Relaxed structures: amorphous SiO2/HfO2 with an oxide layer of 75% Cs and 25% Sm

Each slab has the added oxide between SiO2 below and HfO2 above. Learned potentials melted, quenched and relaxed it. DFT then relaxed only its middle, for up to 12 steps.

A slab (Cs6Hf24O102Si24Sm2), relaxed in r2SCAN:
158
Lattice="10.5 0 0 0 10.5 0 0 0 30" pbc="T T F"
O 0.461 9.756 5.187
O 0.655 1.933 5.292
O 9.621 7.134 5.382
O 3.019 0.403 5.62
O 9.746 4.379 5.686
Si 1.363 0.512 5.796
Si 9.87 8.713 5.88
O 8.379 9.39 5.87
Si 10.28 2.947 6.277
Si 9.252 5.818 6.33
O 5.738 10.232 6.3
O 7.651 5.815 6.735
O 3.642 8.702 6.738
Si 4.124 10.233 6.677
O 8.962 2.128 6.815
O 4.944 6.432 6.813
Si 7.14 9.61 6.927
O 2.16 6.698 7.276
O 0.056 8.493 7.333
O 1.25 0.537 7.413
Si 3.674 7.267 7.448
Si 6.43 6.566 7.528
O 0.745 3.134 7.593
O 6.796 8.162 7.591
O 10.139 5.967 7.686
Si 0.728 7.141 7.929
O 7.773 0.113 8.041
O 4.055 0.388 8.171
Si 8.644 1.46 8.267
Si 0.999 1.764 8.449
O 10.075 1.285 9.039
O 6.143 5.999 9.049
O 3.961 7.389 9.044
O 7.824 2.299 9.409
Cs 5.028 3.261 9.394
O 2.262 1.774 9.459
O 0.967 7.388 9.504
Si 3.197 0.395 9.575
O 2.222 9.651 9.676
Si 5.123 6.876 10.003
O 5.801 8.201 10.562
Si 1.395 8.574 10.589
O 4.237 0.56 10.79
O 10.483 9.29 10.992
Si 8.243 2.248 11.089
O 4.626 5.84 11.112
O 8.503 0.641 11.405
O 9.428 3.154 11.505
Cs 9.817 5.821 11.531
O 2.308 7.986 11.737
O 8.059 8.606 11.714
O 6.778 2.711 11.77
Si 9.206 9.771 11.879
Si 6.496 8.452 12.006
Si 4.506 0.245 12.408
O 5.867 9.827 12.593
Si 4.869 6.011 12.736
O 6.155 7.075 12.853
O 4.747 1.732 13.047
O 3.291 9.88 12.964
Si 5.933 2.898 13.177
O 5.228 4.467 13.18
O 3.62 6.746 13.411
O 9.655 9.777 13.43
Si 2.771 8.318 13.506
O 9.237 7.163 13.936
O 1.194 8.147 13.897
Si 10.146 8.393 14.28
O 6.787 2.748 14.498
O 3.341 8.6 15.066
Cs 10.436 1.454 15.277
Cs 7.514 5.574 15.281
Cs 2.344 4.841 15.496
O 10.026 8.926 15.819
Cs 6.851 9.057 15.837
O 4.221 2.904 16.48
Sm 6.627 2.413 16.795
O 4.645 6.781 16.754
O 2.242 0.861 16.945
O 1.351 7.456 16.941
O 8.268 0.932 17.034
Hf 3.265 8.106 16.984
O 5.046 0.609 17.126
Si 3.692 1.556 17.14
O 9.151 6.873 17.189
Si 10.319 8.015 17.19
O 7.175 4.245 18.27
O 10.295 9.262 18.346
O 3.509 9.479 18.62
Sm 5.119 5.633 18.712
O 3.519 1.642 18.849
O 0.005 4.318 18.765
O 3.138 4.312 18.816
O 6.853 9.61 18.824
Hf 8.555 0.397 18.937
O 10.436 1.423 18.896
O 3.113 6.939 18.861
O 7.031 6.876 18.899
Hf 1.672 0.406 19.015
O 6.786 1.651 19.015
Hf 8.708 5.71 19.008
O 0.007 6.813 19.161
Hf 5.219 0.251 19.284
Hf 1.604 5.511 19.407
Hf 10.374 2.964 20.343
Hf 3.432 3.059 20.424
Hf 6.96 3.08 20.422
O 5.226 4.064 20.433
Hf 3.412 8.181 20.426
Hf 6.922 8.198 20.384
O 1.602 9.406 20.373
O 8.65 4.194 20.508
Hf 10.368 8.286 20.456
O 8.71 9.411 20.477
O 1.744 1.594 20.713
O 5.121 9.353 20.694
O 8.663 1.645 20.767
O 1.598 4.117 20.844
O 5.093 6.875 20.779
O 5.067 1.565 20.891
O 8.641 6.869 20.851
O 1.731 6.877 20.963
O 3.4 2.756 22.518
O 6.902 2.757 22.519
O 10.403 2.754 22.521
O 3.403 8.006 22.516
O 6.906 8.007 22.515
O 10.405 8.007 22.515
O 3.402 0.229 22.711
O 6.904 0.231 22.713
O 10.402 0.228 22.715
O 3.403 5.479 22.714
O 6.901 5.479 22.713
O 10.4 5.479 22.715
Hf 1.652 1.343 23.003
Hf 5.153 1.343 23
Hf 8.654 1.344 23.004
Hf 1.652 6.593 22.999
Hf 5.152 6.594 23
Hf 8.65 6.593 23.001
Hf 3.402 4.006 24.103
Hf 6.9 4.007 24.103
Hf 10.401 4.007 24.105
Hf 3.402 9.257 24.101
Hf 6.903 9.257 24.101
Hf 10.402 9.254 24.102
O 1.652 2.711 24.476
O 5.152 2.71 24.473
O 8.653 2.712 24.476
O 1.652 5.152 24.526
O 5.152 5.153 24.528
O 8.648 5.152 24.529
O 1.652 7.961 24.47
O 5.154 7.963 24.471
O 8.652 7.962 24.472
O 1.653 10.402 24.528
O 5.152 10.403 24.525
O 8.652 10.403 24.53

A slab (Cs6Hf24O102Si24Sm2), relaxed in r2SCAN:
158
Lattice="10.5 0 0 0 10.5 0 0 0 30" pbc="T T F"
O 3.448 8.718 5.075
O 0.634 7.739 5.23
O 6.03 9.548 5.205
O 8.596 8.468 5.563
O 4.009 0.845 5.671
O 7.993 0.663 5.836
Si 2.166 7.961 5.801
Si 4.506 9.771 5.786
O 9.42 3.087 5.955
O 9.349 5.873 6.046
O 2.666 6.396 6.027
Si 7.485 9.611 5.978
O 3.148 3.468 6.139
Si 9.773 7.464 6.119
O 10.472 0.589 6.221
Si 9.185 1.55 6.514
Si 3.411 1.947 6.734
Si 2.521 4.906 6.735
Si 9.834 4.478 6.76
O 0.948 4.583 6.909
O 1.863 9.152 6.915
Si 1.078 0.036 7.277
O 2.069 1.305 7.392
O 4.611 9.432 7.384
O 7.209 9.273 7.54
O 10.144 7.732 7.696
O 4.399 2.02 8.031
O 8.902 1.745 8.115
O 3.348 5.159 8.092
O 9.188 4.302 8.249
Si 5.838 8.989 8.338
O 0.243 10.16 8.616
O 5.655 7.423 8.727
Si 10.167 8.687 9.041
O 3.239 7.699 9.252
Si 3.306 6.08 9.433
Si 3.992 1.438 9.621
Si 9.408 1.957 9.617
O 7.184 5.351 9.642
O 0.39 2.594 9.667
Si 8.599 4.61 9.713
O 3.139 10.392 9.663
O 6.226 9.649 9.759
O 0.963 8.336 9.93
O 8.77 8.649 9.856
Si 6.069 6.475 9.981
O 1.937 5.61 10.149
Si 2.526 8.908 10.084
O 2.875 2.483 10.3
O 8.381 3.074 10.28
O 4.638 5.771 10.338
O 5.261 1.504 10.553
O 9.729 5.426 10.56
O 9.345 0.742 10.691
Si 7.365 8.952 10.73
Si 1.413 2.599 10.925
O 6.747 7.452 11.082
Si 0.725 5.511 11.192
O 2.64 8.699 11.695
O 1.046 3.978 11.841
O 1.043 1.382 11.945
Sm 7.043 1.609 12.013
O 7.487 9.811 12.042
Si 10.169 0.422 12.131
O 0.792 6.725 12.25
O 0.145 9.39 12.321
Si 1.346 8.282 12.665
O 8.009 3.487 13.062
O 9.301 1.077 13.28
O 5.908 5.108 13.666
O 5.852 2.335 13.755
Cs 3.291 5.44 13.929
Cs 7.931 7.176 13.907
Si 6.67 3.761 13.996
Sm 10.177 3.084 14.093
O 1.817 8.265 14.149
Cs 3.416 0.482 14.234
O 9.482 5.048 15.135
O 1.351 2.21 15.238
O 7.151 3.781 15.592
Si 8.612 4.216 16.229
O 9.479 2.813 16.33
Cs 7.056 0.875 16.522
Cs 0.845 7.775 16.774
Hf 0.779 1.7 17.117
O 9.977 0.323 17.491
Cs 3.961 3.975 17.666
O 8.368 4.841 17.676
O 2.613 1.15 17.789
O 5.312 1.772 18.95
O 0.402 2.679 18.87
O 2.376 6.163 18.877
O 5.215 6.085 19.015
O 8.183 2.05 19.119
O 2.619 9.117 19.085
O 7.921 9.086 19.059
O 5.114 9.178 19.056
O 10.164 5.759 19.248
Hf 3.854 0.346 19.271
Hf 9.162 3.852 19.289
O 10.424 8.991 19.295
Hf 9.104 0.217 19.411
Hf 3.777 7.46 19.527
Hf 9.141 7.448 19.676
O 7.53 4.146 20.377
Hf 6.43 2.154 20.548
O 2.371 0.647 20.64
O 2.343 3.979 20.641
Hf 1.313 5.713 20.567
Hf 6.423 9.157 20.616
Hf 6.129 5.575 20.682
O 7.513 7.207 20.727
Hf 1.328 9.246 20.694
O 7.544 0.358 20.83
Hf 1.276 2.384 20.751
O 10.349 0.475 21.018
O 5.032 0.367 21.101
O 5.16 3.832 21.142
O 10.248 3.85 21.103
O 2.371 7.455 21.051
O 10.34 7.442 21.213
O 5.023 7.474 21.176
O 0.972 2.182 22.789
O 6.222 2.172 22.79
O 0.975 5.67 22.784
O 6.224 5.674 22.787
O 0.974 9.173 22.788
O 6.225 9.168 22.789
O 3.697 2.171 22.982
O 8.945 2.176 22.98
O 3.699 5.671 22.98
O 8.948 5.674 22.977
O 3.699 9.171 22.98
O 8.95 9.177 22.982
Hf 4.813 0.421 23.273
Hf 10.063 0.427 23.272
Hf 4.814 3.923 23.272
Hf 10.066 3.925 23.27
Hf 4.817 7.421 23.273
Hf 10.066 7.423 23.267
Hf 2.229 2.173 24.371
Hf 7.479 2.174 24.373
Hf 2.23 5.671 24.368
Hf 7.482 5.672 24.37
Hf 2.23 9.17 24.37
Hf 7.48 9.171 24.371
O 0.936 0.429 24.742
O 6.186 0.422 24.743
O 0.937 3.929 24.745
O 6.188 3.926 24.743
O 0.938 7.422 24.739
O 6.189 7.423 24.746
O 3.376 0.42 24.795
O 8.627 0.425 24.798
O 3.379 3.922 24.796
O 8.63 3.924 24.796
O 3.379 7.421 24.796
O 8.63 7.422 24.792

A slab (Cs6Hf24O102Si24Sm2), relaxed in r2SCAN:
158
Lattice="10.5 0 0 0 10.5 0 0 0 30" pbc="T T F"
O 0.962 0.732 5.216
O 6.463 9.793 5.163
O 8.982 10.395 5.223
O 3.79 0.089 5.444
O 8.366 7.775 5.401
O 9.45 2.54 5.464
O 7.145 3.904 5.543
Si 7.912 9.303 5.742
Si 9.97 1.032 5.824
O 9.337 5.275 5.774
O 4.889 5.607 5.847
O 4.597 8.189 5.891
Si 5.062 9.721 6.001
Si 2.286 0.317 6.08
O 4.737 3.018 6.087
Si 8.681 3.822 6.111
Si 5.747 4.28 6.278
Si 9.066 6.73 6.455
Si 4.341 6.861 6.752
O 0.046 7.358 6.785
O 1.889 9.407 6.792
O 2.49 1.681 6.954
O 2.732 6.909 7.097
Si 3.699 2.698 7.276
Si 1.471 7.931 7.349
O 9.979 0.842 7.44
O 7.829 9.237 7.375
O 5.452 10.163 7.54
O 8.748 3.639 7.731
O 8.011 6.479 7.715
O 3.157 4.156 7.817
O 6.177 4.528 7.829
O 5.326 6.929 8.061
Si 6.609 5.971 8.436
Si 6.807 9.943 8.43
O 4.516 2.015 8.495
O 0.675 4.201 8.455
O 0.968 8.033 8.874
O 7.966 0.625 8.989
Si 9.59 0.721 8.986
Si 9.718 3.653 9.014
Si 2.166 4.345 9.053
O 2.404 5.818 9.632
O 9.93 2.172 9.675
O 6.454 9.265 9.79
O 0.093 10.208 9.883
O 2.506 3.082 10.033
O 6.962 6.126 9.987
Si 4.065 2.421 10.061
O 8.924 4.406 10.253
Si 0.788 8.734 10.282
O 4.913 3.787 10.483
O 2.314 8.279 10.885
Si 2.704 6.631 10.994
O 4.176 1.301 11.148
Si 7.882 5.371 11.065
O 4.322 6.316 11.326
O 10.29 8.223 11.446
Cs 7.248 1.555 11.665
Si 4.989 4.816 11.731
O 6.663 4.78 12.014
Cs 5.046 9.165 11.977
O 1.805 6.02 12.133
O 8.803 6.19 12.098
Cs 1.426 1.636 12.408
Si 9.568 7.49 12.703
O 4.278 4.442 13.117
O 8.34 8.45 13.236
O 0.045 7.144 13.957
Sm 2.493 5.515 14.13
O 8.258 0.381 14.444
Si 8.026 9.304 14.608
Cs 6.389 6.023 14.738
O 1.217 3.852 14.753
O 6.655 8.816 15.319
O 1.196 1.313 15.741
O 2.262 7.697 15.657
O 9.235 8.86 15.659
Cs 5.018 2.091 15.832
Si 0.968 2.875 15.996
O 3.727 5.103 16.012
Hf 0.116 7.455 15.975
O 9.139 6.062 16.171
O 9.776 2.912 16.357
Sm 9.588 0.479 16.455
Hf 8.809 4.473 17.133
O 4.48 9.752 17.236
O 7.51 0.12 17.345
Hf 2.758 8.774 17.251
O 0.714 9.094 17.318
O 1.708 3.433 17.375
Hf 6.353 9.037 17.422
O 0.981 6.21 17.46
O 5.929 6.918 17.493
O 6.884 4.429 17.561
Hf 2.792 5.273 17.62
Si 6.084 5.616 18.439
O 3.303 7.296 18.459
O 10.334 0.85 18.719
O 9.773 4.369 18.81
O 4.597 4.773 18.795
O 9.504 7.709 18.868
Hf 0.385 2.667 19.386
O 6.866 8.799 19.394
Hf 0.224 9.402 19.38
O 2.302 9.932 19.392
Hf 0.218 6.143 19.486
O 1.883 4.88 19.686
O 6.95 6.021 19.746
Cs 7.353 1.385 20.081
O 2.227 2.349 20.107
O 1.309 7.724 20.232
Hf 8.077 7.649 20.432
Hf 3.532 4.149 20.54
Hf 3.266 7.802 20.477
Hf 3.319 0.75 20.617
O 4.551 2.366 20.917
O 9.497 9.336 20.914
O 9.98 2.515 20.988
O 4.109 6.046 21.015
O 9.533 6.141 21.004
O 4.298 9.476 20.986
O 3.079 0.726 22.638
O 8.332 0.732 22.624
O 3.08 4.215 22.645
O 8.332 4.228 22.624
O 3.082 7.714 22.637
O 8.334 7.725 22.621
O 0.357 0.728 22.833
O 5.602 0.728 22.821
O 0.357 4.226 22.836
O 5.604 4.226 22.827
O 0.36 7.728 22.828
O 5.606 7.724 22.817
Hf 4.485 2.476 23.123
Hf 9.741 2.478 23.116
Hf 4.487 5.974 23.122
Hf 9.743 5.978 23.112
Hf 4.489 9.474 23.115
Hf 9.744 9.477 23.113
Hf 1.825 0.724 24.224
Hf 7.073 0.728 24.206
Hf 1.823 4.223 24.229
Hf 7.076 4.228 24.209
Hf 1.824 7.723 24.222
Hf 7.075 7.727 24.204
O 3.116 2.468 24.602
O 5.924 2.477 24.643
O 8.363 2.481 24.581
O 0.672 5.978 24.649
O 3.115 5.972 24.597
O 5.925 5.981 24.643
O 8.364 5.981 24.576
O 0.673 9.475 24.65
O 3.116 9.469 24.585
O 5.924 9.477 24.636
O 8.363 9.478 24.573
O 0.672 2.475 24.653

A slab (Cs6Hf24O102Si24Sm2), relaxed in r2SCAN:
158
Lattice="10.5 0 0 0 10.5 0 0 0 30" pbc="T T F"
O 3.967 4.629 5.045
O 3.258 1.998 5.28
O 1.226 3.705 5.336
O 4.621 7.228 5.378
Si 2.859 3.557 5.64
O 6.643 5.344 5.708
Si 5.016 5.669 5.792
O 6.356 9.007 6.042
O 9.648 1.973 6.109
O 9.304 4.615 6.088
O 8.404 7.239 6.146
O 3.869 9.921 6.097
Si 10.417 3.417 6.319
Si 4.815 8.59 6.312
O 8.76 9.915 6.269
Si 3.644 0.997 6.527
Si 8.084 5.656 6.473
Si 7.81 8.662 6.674
Si 8.967 0.831 7.057
O 5.014 1.647 7.116
O 2.965 3.715 7.251
O 4.716 5.544 7.37
O 7.546 1.38 7.615
O 2.458 1.23 7.669
O 0.539 3.223 7.837
O 4.599 8.04 7.841
O 2.336 6.853 8.025
O 8.011 5.58 8.101
Si 2.073 2.758 8.204
Si 6.07 1.26 8.263
Si 3.93 6.607 8.268
O 7.625 8.585 8.307
O 9.85 0.458 8.352
O 5.637 10.237 8.631
O 10.43 6.488 8.825
O 0.984 8.976 8.917
Si 1.227 7.391 9.094
Si 9.041 5.81 9.313
Si 6.626 9.176 9.419
O 5.934 2.171 9.571
Si 0.06 10.191 9.623
O 2.596 3.113 9.684
O 4.094 6.096 9.784
O 9.34 4.363 9.974
O 0.841 1.031 10.221
O 5.779 8.089 10.26
O 8.32 6.725 10.401
O 7.371 10.078 10.527
O 1.869 7.206 10.596
Cs 3.392 10.22 10.748
O 9.971 9.473 10.934
Si 6.011 2.51 11.149
Si 3.165 6.363 11.093
Si 2.98 3.408 11.242
O 7.31 3.419 11.427
O 4.566 3.155 11.507
Si 8.873 3.907 11.455
Si 0.606 1.656 11.748
O 2.704 4.941 11.672
O 9.884 2.73 11.872
Si 5.639 7.746 11.861
Si 8.258 6.678 12.036
O 6.115 1.196 12.095
O 2.043 2.389 12.073
O 4.083 7.286 12.084
Si 7.021 10.332 12.108
O 8.892 5.212 12.436
O 6.632 6.588 12.352
O 8.809 8.035 12.556
O 5.931 9.18 12.583
O 0.377 0.444 12.725
Si 9.762 9.502 12.72
O 8.364 10.477 12.939
O 10.496 8.973 14.036
Cs 2.736 9.698 14.543
Cs 6.744 3.892 14.68
O 1.663 3.823 15.356
Cs 10.084 1.793 15.567
O 1.328 6.847 15.581
O 8.526 7.575 15.909
Hf 10.43 8.124 16.038
O 2.303 1.049 16.38
O 4.846 3.026 16.482
Hf 0.95 5.148 16.625
Hf 2.925 2.885 16.721
Cs 4.382 7.183 16.661
O 0.498 9.788 16.824
O 9.421 4.68 16.905
O 6.54 5.388 16.869
Hf 8.175 6.298 17.411
Cs 7.622 10.139 17.396
O 2.786 5.038 17.541
O 1.017 3.44 17.938
O 10.325 7.078 17.899
Hf 1.764 0.136 18.243
Sm 5.89 3.858 18.416
O 3.251 9.179 18.379
O 3.097 2.02 18.594
O 7.265 7.71 18.567
O 7.483 2.271 18.731
O 0.143 1.335 18.95
Sm 9.521 3.512 19.113
Hf 2.217 4.202 19.444
O 7.762 5.251 19.404
O 0.463 9.359 19.513
O 4.147 4.161 19.73
O 0.594 5.331 19.865
Hf 0.381 7.387 20.011
O 5.239 0.228 20.13
Hf 3.791 9.105 20.275
O 2.511 0.195 20.402
Hf 7.254 6.989 20.382
O 8.466 10.281 20.363
Hf 7.129 1.246 20.477
Hf 3.835 1.846 20.476
Hf 10.288 0.437 20.635
O 2.188 7.867 20.844
O 5.487 7.917 20.844
O 2.046 2.834 20.938
O 9.072 7.638 20.879
O 9.013 2.305 20.955
O 5.682 2.63 20.957
O 0.284 1.333 22.571
O 3.788 1.334 22.575
O 7.285 1.336 22.574
O 0.286 6.583 22.571
O 3.788 6.584 22.574
O 7.281 6.584 22.576
O 0.288 3.859 22.766
O 3.789 3.861 22.766
O 7.283 3.862 22.768
O 0.286 9.111 22.766
O 3.789 9.11 22.767
O 7.284 9.112 22.765
Hf 2.038 2.745 23.054
Hf 5.536 2.744 23.058
Hf 9.035 2.745 23.055
Hf 2.036 7.996 23.052
Hf 5.537 7.994 23.056
Hf 9.035 7.996 23.055
Hf 0.287 0.083 24.155
Hf 3.789 0.08 24.158
Hf 7.287 0.081 24.157
Hf 0.288 5.33 24.154
Hf 3.788 5.33 24.157
Hf 7.285 5.33 24.159
O 2.033 1.376 24.528
O 5.54 1.374 24.534
O 9.038 1.375 24.53
O 2.034 6.624 24.524
O 5.536 6.623 24.532
O 9.038 6.622 24.525
O 2.039 4.183 24.581
O 5.535 4.18 24.589
O 9.036 4.181 24.581
O 2.039 9.435 24.579
O 5.537 9.431 24.585
O 9.035 9.433 24.581

A slab (Cs6Hf24O102Si24Sm2), relaxed in r2SCAN:
158
Lattice="10.5 0 0 0 10.5 0 0 0 31" pbc="T T F"
O 2.502 4.258 5.422
O 5.231 5.897 5.644
O 10.445 3.09 5.84
Si 3.899 4.96 6.071
O 7.493 2.953 6.266
O 7.966 6.501 6.301
Si 1.437 3.488 6.435
O 4.702 3.563 6.399
Si 9.06 3.06 6.781
Si 6.396 6.218 6.788
O 0.376 6.528 6.813
O 3.147 6.063 7.044
O 2.119 2.193 7.099
Si 6.14 3.351 7.148
Si 9.309 6.097 7.183
O 9.16 4.525 7.425
O 5.918 7.503 7.644
O 6.425 4.864 7.725
Si 1.668 5.991 7.734
O 9.197 1.808 7.814
O 1.319 4.409 7.795
O 5.834 2.175 8.218
O 5.696 10.062 8.382
O 3.481 0.656 8.464
O 9.209 6.753 8.632
Si 2.323 1.757 8.651
Si 6.169 8.598 8.803
Si 5.029 0.92 8.882
O 7.749 8.847 8.994
O 0.892 1.212 9.173
O 1.892 6.64 9.214
Si 9.854 1.72 9.296
Si 8.88 7.924 9.65
O 3.059 2.739 9.726
O 10.22 8.679 10.108
O 9.583 3.093 10.151
O 5.282 8.435 10.165
O 9.431 0.576 10.41
O 5.128 0.638 10.524
Si 1.649 5.984 10.633
O 2.938 5.045 10.741
O 0.261 5.217 10.812
O 8.1 7.467 10.988
Si 3.198 3.518 11.136
Si 5.104 9.653 11.274
Si 10.163 9.86 11.257
Si 9.745 4.109 11.43
O 5.981 5.982 11.482
O 8.384 4.866 11.846
O 1.816 7.091 11.754
O 4.6 3.694 11.94
O 1.109 9.936 11.963
O 3.746 9.523 12.14
O 2.106 3.012 12.165
O 6.442 9.399 12.215
Si 7.774 8.467 12.261
O 9.074 9.414 12.409
Si 5.031 5.152 12.527
Si 7.276 5.817 12.514
O 10.288 3.514 12.846
Si 2.35 9.623 13.037
O 3.917 6.104 13.209
Si 2.376 6.648 13.212
O 7.654 7.213 13.308
Si 1.316 3.636 13.466
O 6.301 4.956 13.586
O 1.554 5.294 13.672
O 2.267 8.14 13.869
O 2.354 0.294 14.086
O 1.749 2.82 14.736
Si 2.257 1.286 15.482
Cs 6.635 2.722 15.463
Cs 5.717 7.916 15.854
O 3.745 1.429 16.013
O 0.939 0.903 16.32
Cs 0.013 7.684 16.28
O 8.525 5.557 16.811
Cs 0.419 3.941 17.369
Cs 4.009 4.797 17.444
O 2.512 9.715 17.895
O 6.082 9.467 17.987
Cs 7.984 0.897 18.052
O 6.483 3.704 18.201
O 5.97 6.727 18.293
O 9.99 9.299 18.325
Sm 4.22 0.384 18.405
Hf 7.495 5.434 18.414
Hf 0.916 0.236 18.47
O 2.572 2.173 18.615
O 10.328 1.894 19.02
Hf 6.34 8.301 19.622
O 8.215 7.108 19.688
O 8.251 4.51 20.198
O 4.758 9.419 20.232
O 1.072 4.365 20.291
O 4.324 4.485 20.305
Hf 9.649 8.539 20.319
O 7.939 9.613 20.304
O 0.872 9.777 20.315
Hf 2.785 3.04 20.405
O 8.15 1.832 20.543
O 4.267 1.583 20.553
Sm 6.234 3.04 20.571
Hf 9.938 2.756 20.834
O 1.395 1.877 21.201
O 6.142 6.698 21.215
O 10.024 6.745 21.415
O 2.768 6.606 21.63
Hf 8.061 5.782 21.701
Hf 4.713 0.004 21.916
Hf 7.948 0.367 22.016
Hf 1.125 5.534 21.951
Hf 4.477 5.66 21.952
Hf 0.965 0.172 22.096
O 6.237 1.351 22.144
O 9.764 1.329 22.281
O 9.773 4.282 22.322
O 6.384 4.453 22.328
O 9.751 9.327 22.268
O 2.802 4.128 22.362
O 6.358 9.365 22.381
O 2.82 9.918 22.411
O 1.052 2.389 23.955
O 4.549 2.389 23.956
O 8.051 2.392 23.954
O 1.053 7.64 23.957
O 4.55 7.64 23.958
O 8.054 7.641 23.957
O 8.057 4.918 24.149
O 8.056 10.166 24.149
O 1.057 4.917 24.152
O 4.556 4.916 24.151
O 1.056 10.165 24.151
O 4.555 10.165 24.151
Hf 2.805 3.801 24.441
Hf 6.306 3.802 24.439
Hf 9.806 3.803 24.439
Hf 2.805 9.052 24.443
Hf 6.305 9.053 24.441
Hf 9.805 9.053 24.442
Hf 1.056 1.138 25.539
Hf 4.556 1.138 25.54
Hf 8.056 1.139 25.538
Hf 1.058 6.388 25.542
Hf 4.558 6.386 25.542
Hf 8.057 6.387 25.541
O 2.802 2.431 25.914
O 6.303 2.432 25.91
O 9.803 2.432 25.911
O 2.803 7.681 25.917
O 6.303 7.682 25.913
O 9.805 7.682 25.915
O 2.808 5.239 25.966
O 6.308 5.241 25.965
O 9.807 5.241 25.965
O 2.806 10.49 25.965
O 6.307 10.491 25.964
O 9.806 10.491 25.965

A slab (Cs6Hf24O102Si24Sm2), relaxed in r2SCAN:
158
Lattice="10.5 0 0 0 10.5 0 0 0 30" pbc="T T F"
O 4.016 4.548 5.167
O 9.2 5.596 5.238
O 5.059 8.904 5.247
O 1.372 5.433 5.286
O 3.246 7.139 5.346
O 6.581 5.103 5.372
O 7.426 7.683 5.412
O 5.934 2.507 5.53
O 7.062 10.428 5.484
O 8.515 2.015 5.633
O 2.529 9.743 5.625
O 0.161 3.307 5.806
Si 5.436 4.038 5.838
Si 2.9 5.617 5.754
Si 7.759 6.128 5.821
O 0.315 0.647 5.936
Si 3.629 8.592 5.918
Si 6.535 8.962 5.913
Si 0.003 4.905 5.959
Si 7.073 1.446 6.064
Si 9.963 1.967 6.336
Si 1.467 10.311 6.709
O 2.956 5.472 7.379
O 7.894 6.068 7.432
O 0.84 8.974 7.428
O 5.168 4.098 7.453
O 10.377 5.223 7.558
O 3.792 8.636 7.554
O 6.391 8.9 7.552
O 7.075 1.338 7.682
O 2.117 0.875 7.783
O 5.305 6.587 7.913
O 9.82 1.981 7.956
Si 4.356 5.309 8.177
O 4.625 1.343 8.262
Si 5.158 8.145 8.295
Si 9.157 5.873 8.411
Si 10.401 8.838 8.796
Si 6.105 1.547 8.938
O 9.635 7.368 8.887
Si 3.173 1.186 8.974
O 9.335 10.073 8.958
Si 9.781 1.172 9.38
O 8.741 4.853 9.636
O 6.41 2.966 9.661
O 4.088 5.258 9.752
O 5.108 8.317 9.865
O 3.141 2.523 9.963
O 3.086 10.463 10.019
O 6.214 0.407 10.1
O 0.697 0.842 10.118
O 8.744 2.182 10.115
O 0.825 8.759 10.128
Si 7.725 3.656 10.433
Cs 1.134 4.784 10.544
Si 1.777 9.899 10.848
O 6.571 5.06 10.887
Si 5.007 5.257 11.128
Si 4.435 8.294 11.346
Cs 8.037 7.791 11.547
O 2.878 8.584 11.509
Si 3.552 2.587 11.563
Si 5.901 0.446 11.694
O 4.182 4.064 11.933
O 4.764 6.74 11.857
O 4.665 1.481 11.998
O 7.977 3.419 12.058
O 5.401 9.418 12.127
O 2.147 2.444 12.373
O 1.422 10.411 12.368
O 7.271 0.845 12.461
O 9.945 1.685 12.497
Si 8.38 2.056 12.889
Si 0.978 1.375 12.978
O 8.299 2.226 14.465
O 1.079 1.45 14.551
Cs 2.442 8.492 14.611
Cs 3.399 3.156 15.567
Sm 9.819 1.681 16.014
O 9.907 10.003 16.336
O 2.318 5.985 16.556
O 0.547 3.596 16.768
O 10.203 7.166 17.07
Cs 7.441 8.503 17.112
O 2.188 9.965 17.102
Hf 0.621 5.451 17.45
O 4.429 8.041 17.478
Hf 0.465 8.978 17.617
O 4.21 1.49 17.983
Hf 3.456 6.435 18.144
Hf 3.906 9.989 18.154
O 9.43 1.91 18.351
O 4.33 4.609 18.491
O 1.976 7.793 18.814
O 6.649 3.178 18.947
Sm 0.912 2.769 18.978
O 1.794 5.012 19.018
O 5.799 9.85 19.081
O 9.734 4.561 19.191
O 9.915 9.401 19.209
Hf 4.756 2.844 19.388
Hf 8.306 2.809 19.741
O 2.82 10.078 19.823
O 2.793 2.717 20.173
O 3.72 6.556 20.289
Cs 6.517 6.381 20.564
O 7.984 1.069 20.692
Hf 2.502 8.135 20.743
O 0.693 1.23 20.75
O 4.777 1.286 20.919
Hf 2.803 4.86 20.914
Hf 6.19 10.266 20.934
Hf 9.69 10.287 20.929
Hf 10.119 5.284 21.065
Hf 2.708 0.957 21.232
O 1.201 6.523 21.206
O 0.928 3.907 21.435
O 4.528 4.023 21.397
O 8.389 4.045 21.379
O 4.489 9.024 21.51
O 7.969 9.13 21.459
O 0.979 9.217 21.553
O 2.77 5.17 23.103
O 6.272 5.172 23.102
O 9.771 5.17 23.101
O 2.769 10.423 23.114
O 6.272 10.421 23.112
O 9.769 10.422 23.117
O 2.771 2.642 23.301
O 6.268 2.643 23.302
O 9.769 2.643 23.303
O 2.77 7.896 23.306
O 6.269 7.895 23.306
O 9.77 7.895 23.307
Hf 1.02 3.757 23.584
Hf 4.519 3.756 23.586
Hf 8.018 3.757 23.584
Hf 1.02 9.01 23.599
Hf 4.521 9.008 23.596
Hf 8.02 9.009 23.597
Hf 2.77 1.173 24.696
Hf 6.269 1.171 24.695
Hf 9.768 1.175 24.698
Hf 2.769 6.418 24.689
Hf 6.269 6.418 24.689
Hf 9.769 6.417 24.689
O 1.02 2.318 25.113
O 4.518 2.316 25.117
O 8.018 2.318 25.114
O 1.019 5.122 25.058
O 4.521 5.122 25.059
O 8.022 5.123 25.059
O 1.02 7.562 25.117
O 4.518 7.562 25.118
O 8.018 7.563 25.117
O 1.021 10.376 25.073
O 4.524 10.374 25.07
O 8.018 10.376 25.073
